Relaxed surfaces of Ag4Cl (Cmcm)

Miller indices refer to the conventional cell with roughly a = 4.0 Å, b = 23.5 Å, c = 4.1 Å. A slab's termination, or an adsorbate's site, needn't be the most stable one. Unless it was free, the lattice is the bulk crystal's, which may come from another functional.

A (010) slab (8 Ag and 2 Cl atoms), relaxed in r2SCAN+rVV10:
10
Lattice="4.0756 0 0 0 4.0368 0 0 0 24.0561" pbc="T T F"
Cl 1.019 0 7.185
Ag 3.057 0 8.938
Ag 1.019 2.018 8.954
Ag 1.019 0 10.987
Ag 3.057 2.018 11.003
Ag 3.057 0 13.069
Ag 1.019 2.018 13.054
Ag 1.019 0 15.118
Ag 3.057 2.018 15.102
Cl 3.057 0 16.871
